Relaxed structures from a DFT study of the aqueous cleavage of the Si-O bond of SiH2(OSiH3)-OSiH3 (a cluster model of hydrogen silsesquioxane) by water (helped by H3PO4); 3 further explicit waters

They can include metastable forms and fragments. Learned potentials proposed many of the starting structures.

The reactants' complex (19 H, 10 O, 1 P and 3 Si atoms, singlet), relaxed in B3LYP-D4 in a continuum of water:
33
pbc="F F F"
Si 3.364 -1.087 -2.142
O 1.911 -0.321 -2.231
Si 0.371 -0.133 -2.716
O -0.629 -1.075 -1.796
Si -0.672 -2.648 -1.252
O -1.736 -0.435 1.967
O 1.437 1.359 2.718
P 1.681 0.702 1.301
O 3.108 0.373 1.106
O 0.79 -0.598 1.228
O 1.172 1.714 0.216
O -1.102 1.909 3.155
O -1.214 2.641 0.447
O -2.608 0.426 -0.448
H 3.616 -1.803 -3.417
H 3.352 -2.061 -1.029
H 4.42 -0.073 -1.926
H 0.252 -0.559 -4.127
H -0.053 1.262 -2.522
H -1.531 -2.685 -0.051
H -1.248 -3.506 -2.314
H 0.7 -3.104 -0.934
H -1.799 1.933 0.089
H -2.123 -1.264 2.288
H 0.486 1.611 2.941
H -3.493 0.383 -0.841
H -0.174 -0.531 1.514
H -1.493 1.028 2.936
H -1.44 2.161 4.028
H -1.33 2.591 1.42
H 0.215 2.073 0.301
H -2.216 -0.203 1.133
H -2.016 -0.08 -1.043

The products' complex (19 H, 10 O, 1 P and 3 Si atoms, singlet), relaxed in B3LYP-D4 in a continuum of water:
33
pbc="F F F"
Si 0.288 -2.602 -1.166
O 1.269 -1.297 -1.386
Si 1.65 0.016 -2.286
O 1.864 -0.075 1.768
Si 3.005 -1.256 1.512
O 1.077 1.388 -1.577
O -1.249 1.069 -0.373
P -1.333 1.236 1.113
O -0.744 0.001 1.892
O -0.597 2.529 1.622
O -2.774 1.417 1.66
O 1.909 2.411 0.788
O -4.585 0.036 0.535
O -3.043 -0.601 -1.591
H 1.133 -3.809 -1.013
H -0.524 -2.405 0.054
H -0.599 -2.763 -2.343
H 1.056 -0.159 -3.633
H 3.116 0.161 -2.351
H 3.815 -0.946 0.312
H 3.903 -1.356 2.69
H 2.277 -2.533 1.349
H 0.16 1.327 -1.181
H 1.79 2.176 -0.166
H -4.13 -0.28 -0.291
H 0.257 -0.114 1.827
H 2.042 0.858 1.477
H 2.568 3.12 0.838
H 0.369 2.59 1.343
H -3.519 0.84 1.223
H -4.802 -0.765 1.038
H -2.333 -0.006 -1.248
H -3.319 -0.212 -2.434

An intermediate (19 H, 10 O, 1 P and 3 Si atoms, singlet), relaxed in B3LYP-D4 in a continuum of water:
33
pbc="F F F"
Si -1.175 2.378 -2.66
O -0.224 1.611 -1.555
Si 0.224 -0.149 -1.441
O 0.68 -1.91 -1.223
Si 0.616 -3.147 -2.306
O 2.517 -0.026 1.941
O -1.956 1.382 1.172
P -0.673 1.987 1.839
O 0.18 2.656 0.713
O -1.187 3.151 2.774
O 0.089 1.015 2.673
O -0.677 -1.636 2.572
O -1.174 -0.392 -0.489
O 1.409 -2.218 1.201
H -2.457 1.655 -2.862
H -0.485 2.479 -3.972
H -1.459 3.743 -2.155
H 1.483 0.241 -0.774
H 0.094 -0.325 -2.912
H 1.559 -2.924 -3.434
H 0.993 -4.398 -1.603
H -0.752 -3.297 -2.869
H -0.482 -0.675 2.697
H 2.851 0.473 1.179
H -1.735 0.648 0.49
H 1.686 0.441 2.208
H -1.648 3.881 2.324
H 1.952 -1.378 1.441
H -0.707 -2.017 3.463
H -1.268 -1.292 -0.141
H 0.034 2.285 -0.246
H 0.548 -2.101 1.752
H 1.144 -2.144 0.205
